Relaxed surfaces of Sr2PdGa3 (P6/mmm)

Miller indices refer to the conventional cell with roughly a = 8.7 Å, c = 4.6 Å. A slab's termination, or an adsorbate's site, needn't be the most stable one. Unless it was free, the lattice is the bulk crystal's, which may come from another functional.

A (20-21) slab (24 Ga, 8 Pd and 16 Sr atoms), relaxed in r2SCAN:
48
Lattice="8.634 0 0 4.317 12.0754 0 0 0 25.1996" pbc="T T F"
Ga 2.19 4.936 7.846
Ga 6.444 4.936 7.846
Ga 8.634 10.974 7.777
Pd 4.317 10.965 7.963
Sr 8.634 7.506 8.105
Sr 2.143 1.494 8.297
Sr 6.491 1.494 8.297
Sr 4.317 7.571 8.283
Ga 8.634 4.068 8.598
Ga 6.51 10.123 8.625
Ga 10.758 10.123 8.625
Pd 4.317 4.125 8.717
Ga 4.317 2.529 10.598
Pd 8.634 2.551 10.591
Ga 6.49 8.541 10.598
Ga 10.778 8.541 10.598
Sr 4.317 11.193 11.094
Sr 2.143 5.163 11.204
Sr 6.491 5.163 11.204
Sr 8.634 11.216 11.183
Ga 2.112 1.755 11.637
Ga 6.522 1.755 11.637
Pd 4.317 7.77 11.613
Ga 8.634 7.754 11.581
Ga 2.112 0.153 13.563
Ga 6.522 0.153 13.563
Ga 4.317 6.23 13.619
Pd 8.634 6.214 13.587
Sr 4.317 2.768 14.017
Sr 6.46 8.821 13.996
Sr 10.808 8.821 13.996
Sr 8.634 2.791 14.106
Ga 2.173 5.443 14.601
Ga 6.461 5.443 14.601
Pd 4.317 11.432 14.608
Ga 8.634 11.454 14.601
Pd 8.634 9.858 16.483
Ga 2.193 3.861 16.575
Ga 6.441 3.861 16.575
Ga 4.317 9.916 16.601
Sr 2.143 0.414 16.903
Sr 6.491 0.414 16.903
Sr 8.634 6.413 16.917
Sr 4.317 6.477 17.094
Pd 8.634 3.019 17.237
Ga 4.317 3.01 17.422
Ga 6.507 9.048 17.353
Ga 10.761 9.048 17.353

A (0001) slab (18 Ga, 6 Pd and 12 Sr atoms), relaxed in r2SCAN with the first 16 atoms held:
36
Lattice="8.634 0 0 -4.317 7.4773 0 0 0 29.6229" pbc="T T F"
Sr 0 0 12.441
Sr 4.317 0 12.441
Sr -2.158 3.739 12.441
Sr 2.158 3.739 12.441
Ga 2.166 1.251 14.811
Ga 6.468 1.251 14.811
Ga 0 2.501 14.811
Pd 4.317 2.492 14.811
Pd 0 4.985 14.811
Ga 4.317 4.976 14.811
Ga -2.151 6.227 14.811
Ga 2.151 6.227 14.811
Sr 0 0 17.182
Sr 4.317 0 17.182
Sr -2.158 3.739 17.182
Sr 2.158 3.739 17.182
Sr -2.158 3.739 8.151
Sr 2.158 3.739 8.151
Ga 2.212 1.226 10.135
Ga 6.422 1.226 10.135
Ga 0 2.425 10.102
Pd 4.317 2.547 10.057
Pd 0 4.93 10.057
Ga 4.317 5.052 10.102
Ga -2.105 6.251 10.135
Ga 2.105 6.251 10.135
Pd 4.317 2.401 19.333
Pd 0 5.076 19.333
Ga 2.112 1.306 19.578
Ga 6.522 1.306 19.578
Ga 0 2.646 19.648
Ga 4.317 4.831 19.648
Ga -2.205 6.171 19.578
Ga 2.205 6.171 19.578
Sr 4.317 0 21.424
Sr 0 0 21.632

A (10-11) slab (18 Ga, 6 Pd and 12 Sr atoms), relaxed in r2SCAN with the first 12 atoms held:
36
Lattice="8.634 0 0 4.317 8.8536 0 0 0 26.7421" pbc="T T F"
Ga 2.166 2.752 11.704
Ga 6.468 2.752 11.704
Pd 4.317 1.703 12.369
Ga 8.634 1.696 12.374
Sr 4.317 5.077 13.036
Sr 8.634 5.077 13.036
Pd 4.317 8.452 13.704
Ga 8.634 8.459 13.699
Ga 6.468 7.403 14.368
Ga 10.8 7.403 14.368
Sr 2.158 1.92 15.038
Sr 6.475 1.92 15.038
Ga 2.191 0.311 7.962
Ga 6.443 0.311 7.962
Ga 4.317 8.084 8.54
Pd 8.634 8.25 8.673
Sr 8.634 2.683 8.962
Sr 4.317 2.674 9.155
Ga 8.634 6.019 9.679
Pd 4.317 6.009 9.844
Ga 6.477 4.898 10.32
Ga 10.791 4.898 10.32
Sr 6.476 8.242 11.158
Sr 10.792 8.242 11.158
Ga 6.434 5.254 15.746
Ga 10.834 5.254 15.746
Ga 8.634 4.128 16.405
Pd 4.317 4.153 16.519
Sr 4.317 7.516 16.858
Sr 8.634 7.5 16.998
Pd 8.634 1.952 17.707
Ga 4.317 1.913 17.779
Ga 2.122 0.793 18.235
Ga 6.512 0.793 18.235
Sr 2.137 4.004 18.762
Sr 6.497 4.004 18.762

A (11-21) slab (24 Ga, 8 Pd and 16 Sr atoms), relaxed in r2SCAN with the first 24 atoms held:
48
Lattice="9.85 0 0 -1.5022 9.7348 0 0 0 26.5776" pbc="T T F"
Sr 6.066 1.331 10.892
Ga 9.092 2.959 10.892
Pd 7.207 4.575 10.892
Sr 0.39 6.198 10.892
Pd 3.423 7.82 10.892
Ga 1.538 9.437 10.892
Ga 9.092 1.038 12.494
Sr 2.282 2.661 12.488
Ga 5.322 4.285 12.482
Ga 3.423 5.913 12.482
Sr 6.456 7.528 12.488
Ga -0.361 9.144 12.494
Pd 7.207 0.747 14.084
Ga 5.322 2.363 14.084
Sr 8.348 3.992 14.084
Ga 1.524 5.62 14.084
Pd -0.361 7.236 14.084
Sr 2.672 8.859 14.084
Sr 0.39 0.455 15.68
Ga 3.423 2.07 15.686
Ga 1.524 3.699 15.686
Sr 4.564 5.322 15.68
Ga 7.604 6.946 15.674
Ga 5.705 8.574 15.674
Ga 6.994 0.476 7.879
Sr 8.085 3.704 7.86
Ga -0.596 6.985 7.879
Sr 2.428 8.555 7.86
Pd 5.123 1.975 7.957
Pd 1.171 5.364 7.957
Sr 0.066 0.077 9.279
Ga 3.07 1.681 9.262
Ga 1.193 3.29 9.262
Ga 7.214 6.526 9.27
Ga 5.349 8.125 9.27
Sr 4.222 4.924 9.37
Sr 6.464 1.8 17.221
Sr 0.793 6.663 17.221
Pd 3.429 0.158 17.289
Pd -0.367 3.413 17.289
Ga 7.644 5.063 17.377
Ga 3.838 8.326 17.377
Ga 9.506 1.5 18.785
Sr 2.643 3.082 18.76
Ga 5.686 4.744 18.842
Ga 3.822 6.343 18.842
Ga 0.033 9.623 18.785
Sr 6.845 7.982 18.895

A (11-21) slab (48 Ga, 16 Pd and 32 Sr atoms), relaxed in r2SCAN:
96
Lattice="12.8239 0 0 0 14.9545 0 0 0 28.1793" pbc="T T F"
Sr 10.123 7.477 7.663
Ga 0.52 6.263 7.777
Ga 0.52 8.691 7.777
Ga 6.956 6.25 7.867
Sr 3.766 7.477 7.9
Ga 6.956 8.705 7.867
Pd 5.415 5.044 9.339
Ga 11.817 5.05 9.281
Pd 5.415 9.911 9.339
Ga 11.817 9.904 9.281
Sr 2.173 3.798 9.44
Sr 8.679 3.785 9.359
Sr 2.173 11.157 9.44
Sr 8.679 11.17 9.359
Ga 5.44 2.639 9.474
Pd 11.821 2.605 9.53
Ga 5.44 12.315 9.474
Pd 11.821 12.349 9.53
Sr 7.022 0 10.755
Ga 3.829 1.238 10.812
Ga 10.26 1.231 10.831
Ga 3.829 13.717 10.812
Ga 10.26 13.723 10.831
Sr 0.627 0 10.88
Ga 10.308 6.239 10.882
Ga 10.308 8.716 10.882
Ga 3.924 6.197 10.965
Sr 0.745 7.477 11.023
Ga 3.924 8.758 10.965
Sr 7.15 7.477 11.055
Pd 2.379 2.472 12.435
Ga 8.712 2.484 12.397
Pd 2.379 12.483 12.435
Ga 8.712 12.47 12.397
Sr 12.011 3.748 12.463
Pd 8.829 4.985 12.513
Pd 8.829 9.97 12.513
Sr 12.011 11.206 12.463
Sr 5.602 3.78 12.596
Ga 2.434 4.969 12.586
Ga 2.434 9.986 12.586
Sr 5.602 11.174 12.596
Sr 4.061 0 14.042
Sr 10.466 0 14.05
Ga 7.233 1.241 14.014
Ga 0.88 1.265 14.01
Ga 0.88 13.69 14.01
Ga 7.233 13.713 14.014
Sr 4.154 7.477 14.13
Sr 10.56 7.477 14.138
Ga 0.917 6.212 14.169
Ga 7.388 6.236 14.165
Ga 0.917 8.742 14.169
Ga 7.388 8.719 14.165
Ga 12.187 2.508 15.594
Sr 9.018 3.697 15.583
Sr 9.018 11.257 15.583
Ga 12.187 12.446 15.594
Pd 5.792 2.493 15.667
Sr 2.61 3.729 15.716
Pd 12.242 5.006 15.745
Pd 12.242 9.949 15.745
Sr 2.61 11.226 15.716
Pd 5.792 12.462 15.667
Ga 5.908 4.993 15.782
Ga 5.908 9.961 15.782
Sr 7.471 0 17.125
Sr 1.052 0 17.157
Ga 10.697 1.281 17.214
Ga 10.697 13.674 17.214
Ga 4.313 1.239 17.298
Ga 4.361 6.246 17.349
Sr 1.169 7.477 17.299
Ga 4.361 8.709 17.349
Ga 4.313 13.716 17.298
Ga 10.792 6.24 17.367
Sr 7.598 7.477 17.424
Ga 10.792 8.715 17.367
Pd 2.8 4.872 18.649
Pd 2.8 10.083 18.649
Sr 12.448 3.68 18.739
Ga 9.18 4.838 18.705
Ga 9.18 10.117 18.705
Sr 12.448 11.275 18.739
Pd 9.206 2.433 18.84
Sr 5.942 3.692 18.821
Sr 5.942 11.262 18.821
Pd 9.206 12.521 18.84
Ga 2.804 2.427 18.898
Ga 2.804 12.527 18.898
Sr 10.855 0 20.28
Ga 7.665 1.227 20.312
Ga 7.665 13.727 20.312
Ga 1.277 1.214 20.402
Ga 1.277 13.741 20.402
Sr 4.497 0 20.517
